Relaxed crystal structures

Ba2SnSbO6 (Fm-3m), relaxed in r2SCAN+rVV10:
{"group": "Fm-3m", "cell": {"a": 8.35}, "sites": [["Ba", "8c", 0.25, 0.25, 0.25], ["Sn", "4b", 0.5, 0.5, 0.5], ["Sb", "4a", 0, 0, 0], ["O", "24e", 0.2481, 0, 0]]}

Ba2ZnSbO6 (Fm-3m), relaxed in r2SCAN+rVV10:
{"group": "Fm-3m", "cell": {"a": 8.159}, "sites": [["Ba", "8c", 0.25, 0.25, 0.25], ["Zn", "4b", 0.5, 0.5, 0.5], ["Sb", "4a", 0, 0, 0], ["O", "24e", 0.2435, 0, 0]]}

Ba2HgSbO6 (Fm-3m), relaxed in r2SCAN+rVV10:
{"group": "Fm-3m", "cell": {"a": 8.382}, "sites": [["Ba", "8c", 0.25, 0.25, 0.25], ["Hg", "4b", 0.5, 0.5, 0.5], ["Sb", "4a", 0, 0, 0], ["O", "24e", 0.236, 0, 0]]}

Ba2HgTeO6 (Fm-3m), relaxed in r2SCAN+rVV10:
{"group": "Fm-3m", "cell": {"a": 8.43}, "sites": [["Ba", "8c", 0.25, 0.25, 0.25], ["Hg", "4b", 0.5, 0.5, 0.5], ["Te", "4a", 0, 0, 0], ["O", "24e", 0.2286, 0, 0]]}

TlSb2O6 (P-31m), relaxed in LDA:
{"group": "P-31m", "cell": {"a": 5.31, "c": 5.018}, "sites": [["Tl", "1a", 0, 0, 0], ["Sb", "2d", "1/3", "2/3", 0.5], ["O", "6k", 0.3723, 0, 0.2834]]}

TlSbAsO6 (P312), relaxed in r2SCAN+rVV10:
{"group": "P312", "cell": {"a": 5.114, "c": 5.181}, "sites": [["Tl", "1a", 0, 0, 0], ["Sb", "1d", "1/3", "2/3", 0.5], ["As", "1f", "2/3", "1/3", 0.5], ["O", "6l", 0.3876, 0.0203, 0.2964]]}

PbSnSbO6 (P312), relaxed in r2SCAN:
{"group": "P312", "cell": {"a": 5.374, "c": 4.894}, "sites": [["Pb", "1a", 0, 0, 0], ["Sb", "1d", "1/3", "2/3", 0.5], ["Sn", "1f", "2/3", "1/3", 0.5], ["O", "6l", 0.3588, -0.0097, 0.2784]]}

Ba4SbN4 (C2), relaxed in r2SCAN+rVV10:
{"group": "C2", "cell": {"a": 13.731, "b": 9.913, "c": 9.401, "beta": 132.58}, "sites": [["Ba", "4c", 0.0586, 0, 0.3573], ["Ba", "4c", 0.0867, 0.6022, 0.2954], ["Ba", "4c", 0.2126, 0.3592, 0.7475], ["Ba", "4c", 0.2194, 0.2239, 0.1964], ["Sb", "4c", 0.231, 0.5406, 0.0934], ["N", "2a", 0, 0.0097, 0], ["N", "2a", 0, 0.8832, 0], ["N", "2b", 0, 0.5736, 0.5], ["N", "2b", 0, 0.7017, 0.5], ["N", "4c", 0.1593, 0.243, 0.4254], ["N", "4c", 0.2418, 0.3403, 0.4886]]}

Ba2CdSbO6 (Fm-3m), relaxed in r2SCAN:
{"group": "Fm-3m", "cell": {"a": 8.421}, "sites": [["Ba", "8c", 0.25, 0.25, 0.25], ["Cd", "4b", 0.5, 0.5, 0.5], ["Sb", "4a", 0, 0, 0], ["O", "24e", 0.2349, 0, 0]]}

Tl2SnSb3O12 (P312), relaxed in r2SCAN+rVV10:
{"group": "P312", "cell": {"a": 5.339, "c": 9.625}, "sites": [["Tl", "2g", 0, 0, 0.2601], ["Sb", "1c", "1/3", "2/3", 0], ["Sb", "1e", "2/3", "1/3", 0], ["Sb", "1d", "1/3", "2/3", 0.5], ["Sn", "1f", "2/3", "1/3", 0.5], ["O", "6l", 0.634, 0.0002, 0.1111], ["O", "6l", 0.3591, -0.0097, 0.3861]]}

Sr2HgSbO6 (C2/m), relaxed in r2SCAN+rVV10:
{"group": "C2/m", "cell": {"a": 10.471, "b": 5.61, "c": 5.663, "beta": 121.34}, "sites": [["Sr", "4i", 0.2477, 0, 0.7306], ["Hg", "2a", 0, 0, 0], ["Sb", "2d", 0, 0.5, 0.5], ["O", "4i", 0.2918, 0, 0.2001], ["O", "8j", 0.0633, 0.2544, 0.3228]]}
